Relaxed surfaces of FeCo3 (Immm)

Miller indices refer to the conventional cell with roughly a = 2.8 Å, b = 4.0 Å, c = 15.9 Å. A slab's termination, or an adsorbate's site, needn't be the most stable one. Unless it was free, the lattice is the bulk crystal's, which may come from another functional.

A (001) slab (12 Co and 4 Fe atoms, net moment 34.4 μB), relaxed in r2SCAN with the first 8 atoms held:
16
Lattice="2.8182 0 0 0 3.9861 0 0 0 28.0886" pbc="T T F"
Co 0 0 11.082
Fe 1.409 1.993 11.054
Co 1.409 0 13.057
Co 0 1.993 13.057
Co 0 0 15.032
Fe 1.409 1.993 15.06
Co 0 1.993 17.025
Co 1.409 0 17.05
Fe 0 0 7.042
Co 1.409 1.993 7.177
Co 1.409 0 9.043
Co 0 1.993 9.082
Co 1.409 1.993 19.024
Fe 0 0 19.069
Co 0 1.993 20.938
Co 1.409 0 21.002

A (001) slab (12 Co and 4 Fe atoms, net moment 34.5 μB), relaxed in r2SCAN with the first 8 atoms held:
16
Lattice="2.8182 0 0 0 3.9861 0 0 0 28.098" pbc="T T F"
Co 1.409 0 11.064
Co 0 1.993 11.064
Co 0 0 13.038
Fe 1.409 1.993 13.066
Co 0 1.993 15.032
Co 1.409 0 15.057
Fe 0 0 17.023
Co 1.409 1.993 17.05
Co 0 1.993 7.094
Co 1.409 0 7.164
Fe 1.409 1.993 9.018
Co 0 0 9.091
Co 1.409 0 19.046
Co 0 1.993 19.022
Co 1.409 1.993 20.896
Fe 0 0 21.081

A (010) slab (36 Co and 12 Fe atoms, net moment 103.9 μB), relaxed in r2SCAN:
48
Lattice="2.8182 0 0 0 15.9235 0 0 0 24.1053" pbc="T T F"
Fe 0 1.993 6.997
Fe 0 13.931 6.997
Co 0 5.962 7.086
Co 0 9.961 7.086
Co 1.409 0 7.181
Co 1.409 3.979 7.167
Co 1.409 7.962 7.163
Co 1.409 11.944 7.167
Co 1.409 1.972 9.026
Fe 1.409 5.967 9.017
Fe 1.409 9.956 9.017
Co 1.409 13.951 9.026
Co 0 0 9.062
Co 0 3.981 9.074
Co 0 7.962 9.091
Co 0 11.943 9.074
Fe 0 2.005 11.043
Fe 0 13.919 11.043
Co 1.409 0 11.051
Co 1.409 3.975 11.058
Co 0 5.988 11.057
Co 1.409 7.962 11.067
Co 0 9.935 11.057
Co 1.409 11.949 11.058
Co 0 0 13.039
Co 1.409 1.974 13.048
Co 0 3.987 13.047
Co 0 11.936 13.047
Co 1.409 13.95 13.048
Fe 1.409 5.957 13.063
Co 0 7.962 13.054
Fe 1.409 9.966 13.063
Co 1.409 0 15.015
Co 1.409 3.981 15.031
Co 1.409 7.962 15.043
Co 1.409 11.942 15.031
Fe 0 1.994 15.088
Co 0 5.989 15.08
Co 0 9.934 15.08
Fe 0 13.929 15.088
Co 0 0 16.942
Co 0 3.983 16.938
Co 0 7.962 16.925
Co 0 11.941 16.938
Co 1.409 1.999 17.019
Co 1.409 13.924 17.019
Fe 1.409 5.969 17.108
Fe 1.409 9.955 17.108

A (114) slab (36 Co and 12 Fe atoms, net moment 103.5 μB), relaxed in r2SCAN:
48
Lattice="4.8817 0 0 0.8129 9.1962 0 0 0 24.1167" pbc="T T F"
Fe 4.88 1.743 7.041
Fe 4.065 6.306 7.038
Co 2.449 1.693 7.147
Co 3.25 4.002 7.13
Co 1.636 6.331 7.148
Co 2.451 8.625 7.133
Co 4.883 8.624 7.146
Co 0.823 4.047 7.161
Co 4.084 2.856 9.045
Fe 2.436 5.159 9.049
Co 0.806 0.567 9.058
Fe 3.25 0.577 9.062
Co 1.631 2.873 9.073
Co 4.868 5.193 9.068
Co 0.817 7.473 9.051
Co 3.265 7.453 9.063
Co 2.439 1.706 11.061
Co 4.879 1.73 11.068
Fe 0.811 4.011 11.055
Co 3.256 4.027 11.064
Co 1.623 6.316 11.061
Co 4.063 6.316 11.07
Fe 2.441 8.625 11.063
Co 4.882 8.599 11.056
Co 0.818 0.557 13.049
Co 2.447 5.167 13.047
Co 3.258 0.58 13.055
Co 1.628 2.883 13.061
Fe 4.068 2.857 13.054
Co 4.886 5.167 13.056
Fe 0.817 7.471 13.061
Co 3.254 7.456 13.053
Co 1.642 6.29 15.049
Co 4.879 8.609 15.044
Fe 2.447 1.71 15.055
Co 4.891 1.72 15.059
Co 0.811 4.01 15.066
Co 3.245 4.029 15.054
Fe 4.073 6.323 15.068
Co 2.426 8.627 15.072
Co 3.248 0.593 16.97
Co 1.626 2.859 16.971
Co 4.059 2.858 16.984
Co 4.874 5.152 16.969
Co 0.805 7.436 16.955
Co 3.26 7.48 16.987
Fe 0.817 0.544 17.076
Fe 2.444 5.176 17.078

A (011) slab (36 Co and 12 Fe atoms, net moment 104.2 μB), relaxed in r2SCAN:
48
Lattice="2.8182 0 0 0 16.4148 0 0 0 25.7404" pbc="T T F"
Co 1.409 8.786 7.233
Co 0 6.833 7.628
Co 1.409 15.077 7.685
Co 1.409 4.902 8.121
Co 0 13.132 8.127
Fe 0 2.9 8.427
Fe 1.409 11.112 8.408
Co 1.409 0.957 8.988
Co 0 9.212 9.057
Fe 1.409 7.247 9.506
Fe 0 15.462 9.498
Co 0 5.322 9.975
Co 1.409 13.524 9.986
Co 1.409 3.348 10.39
Co 0 11.569 10.405
Co 0 1.439 10.883
Co 1.409 9.672 10.972
Co 1.409 15.953 11.445
Co 0 7.756 11.454
Co 1.409 5.784 11.91
Co 0 13.998 11.905
Fe 0 3.864 12.335
Fe 1.409 12.078 12.369
Co 1.409 1.928 12.842
Co 0 10.151 12.899
Fe 0 0.001 13.371
Fe 1.409 8.216 13.405
Co 0 6.295 13.83
Co 1.409 14.496 13.835
Co 1.409 4.324 14.286
Co 0 12.541 14.296
Co 0 2.408 14.769
Co 1.409 10.64 14.857
Co 1.409 0.511 15.335
Co 0 8.732 15.351
Co 1.409 6.758 15.766
Co 0 14.97 15.754
Fe 0 4.832 16.234
Fe 1.409 13.032 16.243
Co 1.409 2.868 16.683
Co 0 11.122 16.753
Fe 0 0.968 17.333
Fe 1.409 9.179 17.314
Co 0 7.177 17.62
Co 1.409 15.362 17.614
Co 1.409 5.246 18.112
Co 0 13.418 18.055
Co 0 3.293 18.507

A (112) slab (60 Co and 20 Fe atoms, net moment 172.2 μB), relaxed in r2SCAN:
80
Lattice="4.8817 0 0 -1.6279 16.5752 0 0 0 25.1933" pbc="T T F"
Co 3.296 7.89 7.182
Co 0.869 7.89 7.25
Fe 2.483 5.692 7.64
Co 0.052 5.714 7.717
Fe 1.711 14.016 7.678
Co -0.717 14.009 7.805
Co 1.624 3.479 8.253
Co 4.085 3.526 8.273
Co 0.831 11.813 8.254
Co 3.276 11.832 8.27
Fe 2.408 9.584 8.637
Fe 3.232 1.262 8.66
Co -0.033 9.577 8.686
Co 0.791 1.254 8.791
Co 0.79 15.615 9.242
Co 3.222 15.659 9.2
Co 1.675 7.308 9.312
Co 4.1 7.325 9.272
Fe 0.842 5.069 9.848
Co 2.448 13.414 9.846
Co 3.275 5.105 9.859
Fe 0.019 13.373 9.864
Co 2.464 2.837 10.366
Co 0.008 2.864 10.399
Co 1.632 11.134 10.378
Co -0.823 11.156 10.404
Fe 1.598 0.642 10.915
Co 4.027 0.623 10.899
Fe 0.803 8.941 10.91
Co 3.246 8.909 10.914
Co 0.014 6.686 11.499
Co 2.455 6.689 11.509
Co -0.846 14.989 11.471
Co 1.601 14.993 11.48
Fe 4.092 4.444 12.069
Co 1.653 4.461 12.064
Fe 3.257 12.741 12.054
Co 0.822 12.755 12.065
Co 0.816 2.213 12.604
Co 3.254 2.241 12.59
Co 0.003 10.504 12.598
Co 2.439 10.526 12.596
Fe 4.86 0.01 13.124
Co 1.62 8.274 13.128
Fe 4.067 8.288 13.139
Co 0.789 16.568 13.129
Co 0.841 6.036 13.714
Co 3.288 6.04 13.723
Co -0.013 14.341 13.684
Co 2.428 14.343 13.695
Co 0.043 3.831 14.294
Fe 2.472 3.812 14.279
Co -0.805 12.121 14.28
Fe 1.639 12.088 14.284
Co 1.606 1.617 14.828
Co 4.062 1.59 14.795
Co 0.81 9.895 14.815
Co 3.265 9.874 14.789
Co -0.006 7.616 15.348
Fe 2.423 7.656 15.329
Co -0.833 15.925 15.334
Fe 1.6 15.96 15.345
Co 0.767 13.721 15.881
Co 3.224 13.704 15.921
Co 1.652 5.414 15.952
Co 4.101 5.37 15.994
Co 3.279 3.2 16.403
Fe 0.838 3.192 16.533
Co 2.474 11.452 16.507
Fe 0.034 11.445 16.557
Co -0.015 0.929 16.921
Co 2.446 0.975 16.94
Co -0.834 9.197 16.923
Co 1.61 9.216 16.939
Co 3.159 7.021 17.388
Fe 0.73 7.014 17.515
Co 2.39 15.315 17.476
Fe -0.041 15.337 17.553
Co 1.573 13.14 17.943
Co -0.854 13.139 18.012
